Relaxed structures: Re(0001) on YF3(010) (β-YF3 structure)

The metal film is strained to fit the substrate, and the learned potential PET-MAD placed it. DFT then relaxed the substrate's upper half and the film's two nearest planes, with the rest of the film rigid.

The substrate's slab alone (96 F and 32 Y atoms), relaxed in r2SCAN+rVV10:
128
Lattice="4.3468 6.3644 0 -13.0405 6.3644 0 0 0 32.602" pbc="T T F"
F -0.607 1.011 5.5
F -5.917 4.194 5.5
F -1.57 4.194 5.5
F 2.777 4.194 5.5
F -9.301 7.376 5.5
F -4.954 7.376 5.5
F -0.607 7.376 5.5
F -5.917 10.558 5.5
F -3.895 3.318 6.714
F 0.452 3.318 6.714
F -11.323 6.5 6.714
F -6.976 6.5 6.714
F -2.629 6.5 6.714
F 1.718 6.5 6.714
F -8.242 9.683 6.714
F -3.895 9.683 6.714
Y -1.827 2.38 6.757
Y -9.043 5.563 6.757
Y -4.697 5.563 6.757
Y -0.35 5.563 6.757
Y -10.521 8.745 6.757
Y -6.174 8.745 6.757
Y -1.827 8.745 6.757
Y -9.043 11.927 6.757
F -0.559 1.054 8.074
F -5.964 4.236 8.074
F -1.617 4.236 8.074
F 2.73 4.236 8.074
F -9.253 7.418 8.074
F -4.906 7.418 8.074
F -0.559 7.418 8.074
F -5.964 10.6 8.074
F -2.703 2.139 8.891
F -8.167 5.321 8.892
F -3.82 5.321 8.892
F 0.527 5.321 8.892
F -11.397 8.503 8.891
F -7.05 8.503 8.891
F -2.703 8.503 8.891
F -8.167 11.685 8.892
Y 0.281 0.831 10.19
F -4.725 3.042 10.198
F -0.378 3.042 10.198
Y -6.803 4.013 10.191
Y -2.457 4.013 10.191
Y 1.89 4.013 10.191
F -10.491 6.225 10.198
F -6.144 6.225 10.198
F -1.797 6.225 10.198
F 2.55 6.225 10.198
Y -8.412 7.196 10.19
Y -4.065 7.195 10.19
Y 0.281 7.195 10.19
F -9.072 9.407 10.198
F -4.725 9.407 10.198
Y -6.803 10.378 10.191
F -2.687 2.126 11.468
F -8.18 5.308 11.468
F -3.833 5.308 11.468
F 0.514 5.308 11.468
F -11.381 8.49 11.468
F -7.034 8.49 11.468
F -2.687 8.49 11.468
F -8.18 11.672 11.468
F -0.514 1.056 12.332
F -6.007 4.238 12.332
F -1.66 4.239 12.332
F 2.687 4.239 12.332
F -9.207 7.421 12.332
F -4.861 7.421 12.332
F -0.514 7.421 12.332
F -6.007 10.603 12.332
Y -1.892 2.349 13.607
F -3.971 3.32 13.6
F 0.376 3.32 13.6
Y -8.977 5.531 13.607
Y -4.63 5.531 13.607
Y -0.283 5.531 13.607
F -11.245 6.502 13.6
F -6.898 6.502 13.6
F -2.551 6.502 13.6
F 1.796 6.502 13.6
Y -10.586 8.713 13.607
Y -6.239 8.713 13.607
Y -1.892 8.713 13.607
F -8.317 9.684 13.6
F -3.971 9.684 13.6
Y -8.977 11.895 13.607
F -0.529 1.04 14.906
F -5.994 4.222 14.906
F -1.647 4.222 14.906
F 2.7 4.222 14.906
F -9.223 7.404 14.906
F -4.876 7.404 14.906
F -0.529 7.404 14.906
F -5.994 10.586 14.906
F -2.733 2.123 15.72
F -8.138 5.306 15.72
F -3.791 5.306 15.72
F 0.556 5.306 15.72
F -11.426 8.488 15.72
F -7.08 8.488 15.72
F -2.733 8.488 15.72
F -8.138 11.67 15.72
Y 0.347 0.795 17.037
Y -6.871 3.978 17.036
Y -2.524 3.978 17.036
Y 1.823 3.978 17.036
Y -8.347 7.16 17.037
Y -4 7.16 17.037
Y 0.347 7.16 17.037
Y -6.871 10.342 17.036
F -4.803 3.04 17.08
F -0.456 3.04 17.08
F -10.415 6.222 17.08
F -6.068 6.222 17.08
F -1.721 6.222 17.08
F 2.625 6.222 17.08
F -9.149 9.405 17.08
F -4.803 9.405 17.08
F -2.781 2.165 18.293
F -8.09 5.347 18.293
F -3.743 5.347 18.293
F 0.604 5.347 18.293
F -11.474 8.529 18.293
F -7.128 8.529 18.293
F -2.781 8.529 18.293
F -8.09 11.711 18.293

The strained film alone (64 Re atoms), relaxed in r2SCAN+rVV10:
64
Lattice="4.3468 6.3644 0 -13.0405 6.3644 0 0 0 32.602" pbc="T T F"
Re -1.361 0.899 20.745
Re -3.263 2.888 20.745
Re -0.546 3.684 20.745
Re -7.881 4.082 20.745
Re 2.171 4.479 20.745
Re -5.165 4.877 20.745
Re -2.448 5.673 20.745
Re -9.783 6.071 20.745
Re 0.269 6.468 20.745
Re -7.066 6.866 20.745
Re -4.35 7.662 20.745
Re -11.685 8.059 20.745
Re -1.633 8.457 20.745
Re -8.968 8.855 20.745
Re -6.251 9.65 20.745
Re -8.153 11.639 20.745
Re 0.182 0.52 22.796
Re -1.719 2.508 22.796
Re 0.997 3.304 22.796
Re -6.338 3.702 22.796
Re -3.621 4.497 22.796
Re -0.904 5.293 22.796
Re -8.24 5.691 22.796
Re 1.812 6.088 22.796
Re -5.523 6.486 22.796
Re -2.806 7.282 22.796
Re -10.141 7.68 22.796
Re -0.089 8.077 22.796
Re -7.425 8.475 22.796
Re -4.708 9.271 22.796
Re -9.326 10.464 22.796
Re -6.61 11.259 22.796
Re -1.42 0.897 25.038
Re -3.322 2.886 25.038
Re -0.605 3.682 25.038
Re -7.94 4.08 25.038
Re 2.112 4.477 25.038
Re -5.224 4.875 25.038
Re -2.507 5.671 25.038
Re -9.842 6.068 25.038
Re 0.21 6.466 25.038
Re -7.125 6.864 25.038
Re -4.408 7.659 25.038
Re -11.744 8.057 25.038
Re -1.692 8.455 25.038
Re -9.027 8.853 25.038
Re -6.31 9.648 25.038
Re -8.212 11.637 25.038
Re 0.12 0.499 27.263
Re -1.782 2.488 27.263
Re 0.934 3.284 27.263
Re -6.401 3.682 27.263
Re -3.684 4.477 27.263
Re -0.967 5.273 27.263
Re -8.303 5.671 27.263
Re 1.75 6.068 27.263
Re -5.586 6.466 27.263
Re -2.869 7.262 27.263
Re -10.204 7.659 27.263
Re -0.152 8.057 27.263
Re -7.488 8.455 27.263
Re -4.771 9.25 27.263
Re -9.389 10.444 27.263
Re -6.673 11.239 27.263
